Relaxed structures: SrMg2N2

One point defect at a time was put into SrMg2N2: Sr vacancy; N interstitial; Li interstitial. The perfect cell has 30 atoms. Its lattice was held, and the atoms relaxed.

SrMg2N2 (P4mm), relaxed in r2SCAN (VASP):
{"group": "P4mm", "cell": {"a": 3.77, "c": 5.721}, "sites": [["Mg", "2c", 0, 0.5, 0.8507], ["N", "1a", 0, 0, 0.0542], ["N", "1b", 0.5, 0.5, 0.7159], ["Sr", "1b", 0.5, 0.5, 0.2905]]}

A neutral Sr vacancy in SrMg2N2 (P4mm), 30-atom cell, spin-polarized, relaxed in r2SCAN (VASP):
29
Lattice="-3.7697 -5.721 3.7697 3.7697 -5.721 -3.7697 7.5394 0 3.7697" pbc="T T T"
Mg 3.69 -6.443 -1.965
N 1.885 -7.499 -1.885
Sr 1.885 -4.029 -1.885
Mg 9.371 -6.623 -0.066
N 3.877 -5.578 -0.055
Mg 5.655 -6.749 0
N 0.128 -5.474 0.022
Mg 1.938 -6.623 0.066
N 7.433 -5.578 0.055
Sr 5.245 -4.057 1.848
N 5.595 -1.675 1.808
N 1.758 -1.618 1.835
Mg 3.726 -0.942 1.768
Sr 2.294 -9.778 1.922
Sr 7.412 -9.422 1.881
N -1.885 -7.4 1.885
N 5.782 -7.339 1.935
Sr 0.128 -3.701 1.888
N 1.944 -7.396 1.961
Mg 0.036 -6.727 1.963
Mg 3.814 -6.663 2.002
Mg 7.619 -6.443 1.965
N 7.412 -11.195 3.748
Mg -1.981 -6.408 3.677
Mg 1.885 -6.26 3.77
N -0.1 -5.494 3.765
N 3.869 -5.494 3.774
Mg 5.751 -6.408 3.863
Mg 3.734 -6.727 5.576

A neutral Sr vacancy in SrMg2N2 (P4mm), 30-atom cell, spin-polarized, relaxed in PBEsol (VASP):
29
Lattice="-3.7751 -5.686 3.7751 3.7751 -5.686 -3.7751 7.5502 0 3.7751" pbc="T T T"
N 1.888 -7.444 -1.888
Mg 3.737 -6.376 -1.918
Sr 1.888 -4.006 -1.888
Mg 9.388 -6.57 -0.063
Mg 5.663 -6.72 0
N 3.853 -5.556 0.017
N 7.472 -5.556 -0.017
N 0.124 -5.452 0.023
Mg 1.938 -6.57 0.063
Sr 5.027 -4.003 1.81
Sr 0.116 -3.66 1.85
N 1.78 -1.673 1.811
N 5.609 -1.666 1.791
Mg 3.72 -0.958 1.777
Sr 7.434 -9.346 1.925
N -1.888 -7.359 1.888
Mg 7.588 -6.376 1.918
Sr 2.523 -9.689 1.965
N 1.941 -7.352 1.984
N 5.77 -7.359 1.964
Mg 0.029 -6.699 1.971
Mg 3.831 -6.644 1.998
Mg -1.984 -6.382 3.699
N 7.427 -11.138 3.752
Mg 1.888 -6.168 3.775
N -0.098 -5.432 3.763
N 3.874 -5.432 3.787
Mg 5.76 -6.382 3.851
Mg 3.747 -6.699 5.579

A neutral N interstitial in SrMg2N2 (P4mm), 30-atom cell, spin-polarized, relaxed in r2SCAN (VASP):
{"group": "C2", "cell": {"a": 10.662, "b": 11.442, "c": 8.429, "beta": 108.43}, "sites": [["Mg", "2a", 0, 0.0876, 0], ["Mg", "2a", 0, 0.5761, 0], ["Mg", "4c", 0.0787, 0.0839, 0.3313], ["Mg", "4c", 0.0946, 0.5808, 0.3281], ["Mg", "4c", 0.1634, 0.084, 0.666], ["Mg", "4c", 0.1805, 0.5796, 0.6748], ["Mg", "4c", 0.2496, 0.5836, 0.0001], ["N", "2b", 0, 0.9845, 0.5], ["N", "4c", 0.0651, 0.449, 0.5025], ["N", "4c", 0.0795, 0.6438, 0.8236], ["N", "4c", 0.0853, 0.1543, 0.8342], ["N", "4c", 0.1575, 0.9838, 0.1603], ["N", "4c", 0.1723, 0.4844, 0.1614], ["N", "4c", 0.2471, 0.1496, 0.4981], ["Sr", "4c", 0.0639, 0.3634, 0.8016], ["Sr", "4c", 0.1033, 0.8623, 0.8607], ["Sr", "4c", 0.2194, 0.8601, 0.484]]}

A neutral N interstitial in SrMg2N2 (P4mm), 30-atom cell, spin-polarized, relaxed in PBEsol (VASP):
{"group": "C2", "cell": {"a": 10.678, "b": 11.372, "c": 8.441, "beta": 108.43}, "sites": [["Mg", "2a", 0, 0.0882, 0], ["Mg", "2a", 0, 0.5757, 0], ["Mg", "4c", 0.0789, 0.0835, 0.3312], ["Mg", "4c", 0.0942, 0.5816, 0.328], ["Mg", "4c", 0.1634, 0.0842, 0.6658], ["Mg", "4c", 0.1804, 0.58, 0.6751], ["Mg", "4c", 0.2496, 0.5837, 0.0005], ["N", "2b", 0, 0.9833, 0.5], ["N", "4c", 0.0646, 0.4475, 0.5023], ["N", "4c", 0.0798, 0.6445, 0.8242], ["N", "4c", 0.0851, 0.1548, 0.834], ["N", "4c", 0.1575, 0.9824, 0.1598], ["N", "4c", 0.1726, 0.4832, 0.1622], ["N", "4c", 0.2472, 0.1502, 0.4978], ["Sr", "4c", 0.0649, 0.3635, 0.8015], ["Sr", "4c", 0.1019, 0.8626, 0.8601], ["Sr", "4c", 0.2216, 0.8608, 0.4866]]}

A neutral Li interstitial in SrMg2N2 (P4mm), 30-atom cell, relaxed in r2SCAN (VASP):
31
Lattice="-3.7697 -5.721 3.7697 3.7697 -5.721 -3.7697 7.5394 0 3.7697" pbc="T T T"
N 1.909 -7.294 -1.895
Mg 3.767 -6.443 -1.87
N 0 -10.956 0
Li 0 -8.999 0
Mg 1.905 -6.566 -0.006
Mg 5.651 -6.632 0.025
Mg 9.421 -6.478 -0.003
N 0 -5.393 0
N 7.497 -5.438 0.022
N 3.801 -5.436 0.078
Sr 5.578 -9.787 1.528
Sr 2.036 -4.028 1.709
N 1.861 -7.419 1.844
N 5.678 -7.419 1.926
Mg 3.77 -6.659 1.885
Mg 0.003 -6.606 1.898
Mg 7.536 -6.606 1.872
Sr -1.486 -3.967 1.894
Sr 9.025 -3.967 1.876
N 1.856 -1.594 1.866
N 5.684 -1.594 1.903
Mg 3.77 -0.871 1.885
Sr 5.504 -4.028 2.06
Sr 1.962 -9.787 2.242
Mg 1.888 -6.632 3.745
N 0.042 -5.438 3.747
N 3.739 -5.436 3.692
Mg 5.634 -6.566 3.775
Mg -1.882 -6.478 3.773
Mg 3.772 -6.443 5.639
N 5.631 -7.294 5.665

A neutral Li interstitial in SrMg2N2 (P4mm), 30-atom cell, relaxed in PBEsol (VASP):
31
Lattice="-3.7751 -5.686 3.7751 3.7751 -5.686 -3.7751 7.5502 0 3.7751" pbc="T T T"
N 1.914 -7.256 -1.897
Mg 3.773 -6.395 -1.872
N 0 -10.894 0
Li 0 -8.946 0
Mg 5.66 -6.597 0.026
Mg 1.909 -6.525 -0.007
Mg 9.438 -6.44 -0.005
N 7.506 -5.391 0.024
N 0 -5.338 0
N 3.813 -5.385 0.085
Sr 5.587 -9.727 1.511
Sr 2.049 -4.009 1.695
N 1.864 -7.383 1.843
N 5.686 -7.383 1.932
Mg 0.003 -6.573 1.901
Mg 3.775 -6.627 1.888
Mg 7.547 -6.573 1.874
Sr -1.46 -3.94 1.916
Sr 9.01 -3.94 1.859
N 1.858 -1.595 1.871
N 5.692 -1.595 1.905
Mg 3.775 -0.868 1.888
Sr 5.501 -4.009 2.08
Sr 1.963 -9.727 2.265
Mg 1.89 -6.597 3.749
N 3.737 -5.385 3.69
Mg 5.641 -6.525 3.782
Mg -1.888 -6.44 3.78
N 0.044 -5.391 3.751
Mg 3.777 -6.395 5.648
N 5.636 -7.256 5.672
